Relaxed structures from a DFT study of Ga on Si's site at the 90° Shockley partial in Si (Fd-3m)

They can include metastable forms and reference structures, such as a clean host or a free molecule. Learned potentials proposed many of the starting structures, and made any amorphous part.

The defect in the dipole's cell (GaSi575, charge +1), relaxed in r2SCAN:
576
Lattice="18.8433 -18.9121 -0.0004 21.0148 18.9121 -0.0003 0 0 15.3992" pbc="T T T"
Si 23.08 -12.99 0.047
Si 18.669 -12.2 0.043
Si 25.255 -12.158 0.038
Si 11.929 -9.845 0.035
Si 18.636 -9.838 -0.001
Si 14.167 -9.046 0.002
Si 30.718 5.8 0.049
Si 26.257 9.064 0.002
Si 21.788 9.85 0.001
Si 28.496 9.863 0.035
Si 15.167 12.169 0.035
Si 21.754 12.213 0.045
Si 17.341 13.004 0.046
Si 21.003 -16.15 0.107
Si 16.553 -15.346 0.096
Si 16.453 -12.985 0.051
Si 7.475 -6.651 0.055
Si 9.706 -5.785 0.05
Si 9.695 -3.37 0.071
Si 31.787 -2.895 0.111
Si 5.067 -2.748 0.114
Si 35.355 2.762 0.11
Si 8.647 2.895 0.132
Si 30.727 3.384 0.069
Si 4.34 3.567 0.106
Si 32.948 6.668 0.054
Si 23.97 12.999 0.053
Si 17.236 15.358 0.104
Si 23.868 15.361 0.099
Si 19.416 16.164 0.107
Si 37.939 -0.39 0.197
Si 2.478 0.403 0.2
Si 4.735 -0.392 0.267
Si 35.68 0.405 0.261
Si 31.347 -0.618 0.497
Si 9.089 0.618 0.537
Si 29.106 -0.61 1.385
Si 11.36 0.627 1.424
Si 15.748 -0.396 1.689
Si 22.425 -0.385 1.748
Si 24.692 0.396 1.701
Si 26.37 -5.916 1.839
Si 26.438 -3.575 1.8
Si 13.149 -3.472 1.824
Si 19.9 -3.54 1.823
Si 28.653 -2.885 1.76
Si 15.45 -2.741 1.817
Si 22.134 -2.735 1.812
Si 18.01 0.395 1.75
Si 18.291 2.745 1.813
Si 24.996 2.746 1.828
Si 11.776 2.908 1.783
Si 20.527 3.548 1.825
Si 27.294 3.489 1.838
Si 13.991 3.594 1.8
Si 14.054 5.933 1.842
Si 15.292 -9.835 1.931
Si 21.944 -9.842 1.918
Si 28.518 -9.798 1.863
Si 17.523 -9.054 1.918
Si 24.142 -9.036 1.906
Si 30.735 -6.789 1.858
Si 17.556 -6.69 1.874
Si 24.165 -6.689 1.864
Si 13.085 -5.851 1.88
Si 19.788 -5.901 1.864
Si 20.635 5.909 1.867
Si 27.342 5.87 1.877
Si 16.26 6.703 1.863
Si 22.868 6.698 1.877
Si 9.685 6.798 1.86
Si 16.281 9.048 1.906
Si 22.901 9.064 1.921
Si 11.904 9.808 1.863
Si 25.132 9.849 1.933
Si 18.478 9.854 1.918
Si 17.69 -16.139 2.029
Si 19.89 -15.349 2.024
Si 13.089 -13.012 1.985
Si 19.782 -12.991 1.974
Si 15.315 -12.207 1.97
Si 21.982 -12.198 1.966
Si 10.815 -9.019 1.961
Si 10.827 -6.616 1.963
Si 32.915 -5.98 1.964
Si 6.319 -5.885 1.986
Si 32.852 -3.649 2.037
Si 6.244 -3.512 2.026
Si 34.982 -2.753 2.037
Si 8.466 -2.648 2.033
Si 31.952 2.665 2.033
Si 5.436 2.768 2.042
Si 34.174 3.527 2.02
Si 7.567 3.659 2.044
Si 7.505 5.991 1.97
Si 29.6 6.639 1.962
Si 29.611 9.041 1.961
Si 18.439 12.211 1.965
Si 25.107 12.221 1.973
Si 20.639 13.004 1.975
Si 20.529 15.362 2.024
Si 22.73 16.153 2.031
Si 1.405 -0.397 2.118
Si 39.011 0.412 2.116
Si 34.606 -0.407 2.208
Si 5.803 0.421 2.215
Si 8.084 -0.311 2.397
Si 32.317 0.322 2.382
Si 12.376 -0.305 3.418
Ga 28.081 0.354 3.371
Si 25.761 -0.419 3.608
Si 14.67 0.405 3.589
Si 29.637 -3.737 3.724
Si 16.554 -3.537 3.748
Si 23.195 -3.541 3.741
Si 18.815 -2.75 3.744
Si 25.406 -2.745 3.715
Si 12.026 -2.646 3.741
Si 19.09 -0.399 3.68
Si 21.348 0.408 3.68
Si 15 2.748 3.717
Si 21.619 2.76 3.746
Si 17.222 3.538 3.74
Si 23.881 3.545 3.749
Si 10.774 3.756 3.733
Si 18.633 -9.842 3.848
Si 25.224 -9.822 3.837
Si 20.847 -9.052 3.838
Si 27.422 -9.046 3.79
Si 14.199 -6.661 3.809
Si 20.877 -6.694 3.794
Si 27.423 -6.725 3.769
Si 29.642 -6.042 3.768
Si 16.453 -5.899 3.795
Si 23.089 -5.895 3.783
Si 28.438 2.704 3.763
Si 17.326 5.895 3.784
Si 23.978 5.911 3.798
Si 10.778 6.061 3.773
Si 12.999 6.738 3.77
Si 19.541 6.698 3.795
Si 26.231 6.678 3.81
Si 13.001 9.057 3.791
Si 19.572 9.059 3.839
Si 15.198 9.836 3.835
Si 21.788 9.85 3.85
Si 16.551 -15.347 3.946
Si 16.451 -12.986 3.901
Si 23.08 -12.99 3.897
Si 18.667 -12.202 3.893
Si 25.255 -12.158 3.888
Si 11.936 -9.834 3.886
Si 14.172 -9.039 3.852
Si 7.476 -6.652 3.906
Si 9.706 -5.785 3.9
Si 9.696 -3.37 3.921
Si 30.739 3.427 3.919
Si 30.735 5.826 3.9
Si 32.958 6.686 3.904
Si 26.258 9.06 3.853
Si 28.496 9.861 3.886
Si 15.165 12.17 3.886
Si 21.754 12.213 3.894
Si 17.34 13.004 3.895
Si 23.97 12.999 3.903
Si 23.868 15.361 3.948
Si 21.004 -16.15 3.957
Si 31.766 -2.881 3.97
Si 5.067 -2.747 3.964
Si 37.938 -0.39 4.046
Si 2.478 0.404 4.05
Si 35.352 2.763 3.959
Si 8.647 2.895 3.982
Si 4.34 3.567 3.956
Si 17.234 15.358 3.953
Si 19.415 16.164 3.956
Si 4.735 -0.391 4.116
Si 35.678 0.407 4.109
Si 31.306 -0.608 4.37
Si 9.089 0.618 4.387
Si 29.047 -0.635 5.311
Si 11.36 0.627 5.274
Si 15.748 -0.396 5.537
Si 24.677 0.4 5.531
Si 26.428 -3.587 5.648
Si 28.646 -2.905 5.64
Si 22.416 -0.384 5.607
Si 18.01 0.395 5.598
Si 11.777 2.908 5.633
Si 13.992 3.594 5.649
Si 28.518 -9.798 5.713
Si 30.734 -6.786 5.705
Si 17.557 -6.69 5.725
Si 24.16 -6.695 5.714
Si 13.085 -5.851 5.73
Si 19.788 -5.901 5.715
Si 26.365 -5.924 5.69
Si 13.15 -3.472 5.674
Si 19.9 -3.541 5.675
Si 15.45 -2.741 5.667
Si 22.135 -2.735 5.662
Si 18.291 2.744 5.661
Si 24.992 2.749 5.666
Si 20.527 3.548 5.672
Si 27.287 3.507 5.669
Si 14.054 5.932 5.691
Si 20.636 5.909 5.716
Si 27.34 5.881 5.741
Si 16.26 6.703 5.712
Si 22.868 6.699 5.725
Si 9.686 6.798 5.71
Si 11.903 9.81 5.711
Si 13.091 -13.009 5.834
Si 19.781 -12.992 5.824
Si 15.317 -12.205 5.821
Si 21.98 -12.2 5.816
Si 15.292 -9.834 5.781
Si 21.942 -9.844 5.768
Si 17.523 -9.054 5.769
Si 10.816 -9.018 5.812
Si 24.139 -9.04 5.757
Si 10.828 -6.615 5.814
Si 32.913 -5.976 5.813
Si 6.32 -5.884 5.836
Si 7.506 5.992 5.82
Si 29.6 6.641 5.813
Si 16.281 9.048 5.755
Si 29.612 9.042 5.813
Si 22.901 9.064 5.77
Si 25.132 9.849 5.782
Si 18.478 9.854 5.767
Si 18.44 12.21 5.814
Si 25.107 12.221 5.822
Si 20.639 13.004 5.824
Si 17.689 -16.14 5.879
Si 19.889 -15.349 5.874
Si 32.847 -3.643 5.885
Si 6.244 -3.512 5.876
Si 34.979 -2.752 5.886
Si 8.467 -2.648 5.883
Si 31.956 2.675 5.876
Si 5.437 2.769 5.892
Si 34.178 3.53 5.873
Si 7.567 3.66 5.894
Si 20.53 15.361 5.873
Si 22.73 16.154 5.88
Si 1.405 -0.397 5.968
Si 39.01 0.411 5.965
Si 34.607 -0.406 6.053
Si 5.804 0.421 6.065
Si 8.084 -0.311 6.246
Si 32.318 0.331 6.229
Si 12.376 -0.305 7.268
Si 28.048 0.319 7.267
Si 25.752 -0.391 7.44
Si 14.671 0.405 7.438
Si 19.082 -0.399 7.532
Si 21.336 0.409 7.533
Si 27.421 -9.05 7.64
Si 20.882 -6.688 7.645
Si 27.422 -6.73 7.62
Si 29.645 -6.063 7.625
Si 16.45 -5.901 7.645
Si 23.096 -5.886 7.633
Si 29.647 -3.761 7.586
Si 16.551 -3.539 7.598
Si 23.203 -3.527 7.592
Si 18.812 -2.751 7.595
Si 25.424 -2.737 7.564
Si 12.026 -2.646 7.591
Si 15 2.747 7.566
Si 28.4 2.663 7.588
Si 21.617 2.761 7.594
Si 17.222 3.537 7.589
Si 23.88 3.547 7.592
Si 10.774 3.757 7.583
Si 17.327 5.895 7.633
Si 23.976 5.912 7.647
Si 10.778 6.061 7.623
Si 12.999 6.738 7.619
Si 19.541 6.698 7.644
Si 13.001 9.058 7.639
Si 23.08 -12.991 7.747
Si 18.669 -12.201 7.743
Si 25.254 -12.159 7.738
Si 11.929 -9.845 7.736
Si 18.636 -9.839 7.699
Si 25.223 -9.824 7.687
Si 14.167 -9.045 7.702
Si 20.85 -9.048 7.688
Si 14.196 -6.665 7.66
Si 30.718 5.803 7.749
Si 26.226 6.69 7.664
Si 19.573 9.058 7.688
Si 26.256 9.068 7.707
Si 15.198 9.836 7.683
Si 21.788 9.85 7.699
Si 28.496 9.864 7.737
Si 15.166 12.171 7.733
Si 21.754 12.212 7.743
Si 17.34 13.004 7.744
Si 21.004 -16.15 7.807
Si 16.553 -15.346 7.796
Si 16.453 -12.985 7.752
Si 7.475 -6.651 7.757
Si 9.706 -5.784 7.751
Si 9.696 -3.369 7.771
Si 31.768 -2.882 7.823
Si 5.067 -2.747 7.813
Si 35.355 2.763 7.809
Si 8.647 2.896 7.831
Si 30.728 3.388 7.769
Si 4.34 3.567 7.806
Si 32.949 6.669 7.754
Si 23.97 12.999 7.752
Si 17.236 15.357 7.8
Si 23.868 15.361 7.797
Si 19.415 16.163 7.805
Si 37.938 -0.391 7.895
Si 2.479 0.403 7.899
Si 4.736 -0.391 7.966
Si 35.678 0.406 7.957
Si 31.325 -0.602 8.221
Si 9.089 0.618 8.237
Si 29.058 -0.612 9.123
Si 11.36 0.627 9.123
Si 15.745 -0.396 9.389
Si 22.416 -0.383 9.45
Si 24.677 0.407 9.388
Si 26.368 -5.922 9.539
Si 26.431 -3.583 9.5
Si 13.148 -3.473 9.524
Si 19.9 -3.539 9.524
Si 28.646 -2.896 9.478
Si 15.448 -2.741 9.517
Si 22.135 -2.734 9.512
Si 18.006 0.395 9.45
Si 18.29 2.745 9.512
Si 24.978 2.754 9.517
Si 11.776 2.909 9.482
Si 20.526 3.549 9.522
Si 27.278 3.487 9.522
Si 13.992 3.593 9.498
Si 14.054 5.931 9.54
Si 15.292 -9.835 9.631
Si 21.944 -9.842 9.618
Si 28.519 -9.799 9.563
Si 17.523 -9.053 9.618
Si 24.141 -9.037 9.606
Si 30.74 -6.795 9.56
Si 17.557 -6.69 9.575
Si 24.163 -6.691 9.564
Si 13.084 -5.853 9.58
Si 19.789 -5.9 9.565
Si 20.634 5.91 9.567
Si 27.34 5.869 9.581
Si 16.26 6.701 9.561
Si 22.867 6.699 9.575
Si 9.686 6.797 9.56
Si 16.282 9.046 9.603
Si 22.9 9.065 9.62
Si 11.906 9.802 9.565
Si 18.479 9.853 9.617
Si 25.13 9.853 9.634
Si 17.691 -16.139 9.728
Si 19.89 -15.348 9.723
Si 13.089 -13.012 9.684
Si 19.783 -12.991 9.674
Si 15.316 -12.206 9.67
Si 21.981 -12.198 9.666
Si 10.814 -9.022 9.662
Si 10.826 -6.618 9.663
Si 32.917 -5.98 9.663
Si 6.319 -5.883 9.687
Si 32.855 -3.647 9.733
Si 6.244 -3.511 9.726
Si 34.985 -2.756 9.736
Si 8.466 -2.647 9.732
Si 31.958 2.662 9.729
Si 5.436 2.768 9.742
Si 34.179 3.527 9.721
Si 7.567 3.659 9.744
Si 7.506 5.991 9.67
Si 29.597 6.634 9.662
Si 29.61 9.038 9.662
Si 18.441 12.209 9.663
Si 25.106 12.224 9.673
Si 20.64 13.003 9.673
Si 20.531 15.361 9.722
Si 22.73 16.153 9.729
Si 1.406 -0.398 9.816
Si 39.013 0.411 9.813
Si 34.617 -0.409 9.906
Si 5.803 0.421 9.915
Si 8.084 -0.311 10.096
Si 32.336 0.323 10.082
Si 12.374 -0.305 11.118
Si 28.046 0.319 11.107
Si 25.754 -0.391 11.29
Si 14.668 0.405 11.289
Si 29.65 -3.747 11.43
Si 16.551 -3.538 11.448
Si 23.204 -3.525 11.441
Si 18.812 -2.75 11.444
Si 25.425 -2.736 11.417
Si 12.024 -2.646 11.441
Si 19.085 -0.398 11.381
Si 21.341 0.409 11.381
Si 14.999 2.748 11.417
Si 28.399 2.66 11.441
Si 21.614 2.762 11.446
Si 17.222 3.537 11.44
Si 23.875 3.548 11.449
Si 10.774 3.756 11.433
Si 18.636 -9.839 11.548
Si 25.224 -9.823 11.536
Si 20.851 -9.047 11.537
Si 27.422 -9.048 11.489
Si 14.196 -6.666 11.509
Si 20.883 -6.686 11.495
Si 27.425 -6.727 11.469
Si 29.645 -6.052 11.468
Si 16.45 -5.901 11.494
Si 23.097 -5.884 11.483
Si 17.326 5.895 11.484
Si 23.975 5.912 11.497
Si 10.779 6.06 11.473
Si 13 6.733 11.47
Si 19.54 6.697 11.495
Si 26.228 6.68 11.51
Si 13.004 9.052 11.49
Si 19.572 9.058 11.539
Si 15.2 9.832 11.532
Si 21.787 9.849 11.55
Si 16.554 -15.346 11.645
Si 16.453 -12.985 11.601
Si 23.08 -12.991 11.597
Si 18.669 -12.2 11.592
Si 25.255 -12.158 11.588
Si 11.928 -9.846 11.585
Si 14.167 -9.046 11.551
Si 7.475 -6.652 11.605
Si 9.705 -5.785 11.6
Si 9.695 -3.37 11.621
Si 30.729 3.384 11.619
Si 30.718 5.8 11.599
Si 32.948 6.668 11.604
Si 26.256 9.061 11.553
Si 28.495 9.861 11.586
Si 15.17 12.165 11.58
Si 21.754 12.212 11.594
Si 17.343 13.002 11.594
Si 23.969 13.001 11.603
Si 17.241 15.355 11.65
Si 23.867 15.362 11.648
Si 21.003 -16.15 11.657
Si 31.778 -2.886 11.671
Si 5.066 -2.747 11.663
Si 37.944 -0.391 11.744
Si 2.478 0.403 11.749
Si 35.357 2.762 11.659
Si 8.647 2.895 11.681
Si 4.34 3.567 11.656
Si 19.419 16.163 11.654
Si 4.735 -0.391 11.816
Si 35.689 0.406 11.806
Si 31.335 -0.607 12.07
Si 9.089 0.618 12.087
Si 29.063 -0.613 12.953
Si 11.36 0.627 12.974
Si 15.745 -0.396 13.238
Si 24.685 0.407 13.243
Si 28.651 -2.896 13.329
Si 22.421 -0.383 13.301
Si 18.008 0.395 13.299
Si 11.777 2.908 13.333
Si 28.519 -9.798 13.413
Si 30.741 -6.794 13.402
Si 17.557 -6.689 13.424
Si 24.164 -6.69 13.414
Si 13.083 -5.853 13.429
Si 19.79 -5.899 13.414
Si 26.37 -5.921 13.389
Si 26.435 -3.581 13.35
Si 13.148 -3.473 13.373
Si 19.9 -3.538 13.373
Si 15.448 -2.741 13.366
Si 22.135 -2.734 13.362
Si 18.289 2.744 13.363
Si 24.981 2.753 13.37
Si 20.526 3.547 13.375
Si 27.279 3.486 13.377
Si 13.992 3.593 13.35
Si 14.054 5.931 13.392
Si 20.635 5.909 13.418
Si 27.34 5.867 13.431
Si 16.26 6.702 13.413
Si 22.868 6.697 13.427
Si 9.686 6.798 13.409
Si 11.906 9.803 13.409
Si 13.089 -13.013 13.534
Si 19.782 -12.991 13.524
Si 15.316 -12.206 13.52
Si 21.982 -12.198 13.515
Si 15.292 -9.835 13.481
Si 21.945 -9.841 13.467
Si 17.523 -9.053 13.468
Si 10.814 -9.022 13.511
Si 24.141 -9.036 13.456
Si 10.826 -6.618 13.512
Si 32.92 -5.986 13.509
Si 6.319 -5.884 13.536
Si 7.506 5.991 13.519
Si 29.597 6.633 13.512
Si 16.281 9.047 13.455
Si 29.61 9.038 13.511
Si 22.901 9.064 13.471
Si 18.478 9.853 13.468
Si 25.131 9.85 13.481
Si 18.44 12.21 13.515
Si 25.106 12.222 13.522
Si 20.639 13.003 13.524
Si 17.691 -16.139 13.578
Si 19.89 -15.348 13.573
Si 32.863 -3.657 13.579
Si 6.243 -3.512 13.575
Si 34.989 -2.757 13.583
Si 8.466 -2.648 13.582
Si 31.96 2.661 13.58
Si 5.436 2.768 13.591
Si 34.179 3.527 13.57
Si 7.567 3.659 13.593
Si 20.53 15.361 13.573
Si 22.73 16.154 13.581
Si 1.405 -0.397 13.668
Si 39.012 0.412 13.665
Si 34.624 -0.409 13.751
Si 5.803 0.421 13.765
Si 8.084 -0.311 13.946
Si 32.348 0.323 13.927
Si 28.069 0.311 14.945
Si 12.375 -0.305 14.968
Si 25.769 -0.391 15.144
Si 14.67 0.404 15.139
Si 19.086 -0.399 15.231
Si 21.341 0.408 15.229
Si 27.422 -9.047 15.339
Si 20.883 -6.686 15.344
Si 27.426 -6.727 15.319
Si 29.649 -6.058 15.313
Si 16.449 -5.902 15.344
Si 23.098 -5.884 15.333
Si 29.657 -3.756 15.277
Si 16.551 -3.539 15.297
Si 23.204 -3.524 15.29
Si 18.811 -2.751 15.293
Si 25.426 -2.735 15.266
Si 12.025 -2.646 15.291
Si 15 2.747 15.267
Si 28.402 2.654 15.294
Si 21.618 2.76 15.298
Si 17.222 3.538 15.291
Si 23.882 3.541 15.306
Si 10.773 3.756 15.283
Si 17.326 5.896 15.334
Si 23.978 5.909 15.349
Si 10.778 6.061 15.323
Si 12.999 6.738 15.32
Si 19.541 6.698 15.346
Si 13.001 9.058 15.34
Si 25.224 -9.823 15.386
Si 20.851 -9.047 15.387
Si 14.196 -6.665 15.359
Si 26.228 6.683 15.358
Si 19.572 9.059 15.389
Si 15.199 9.835 15.384
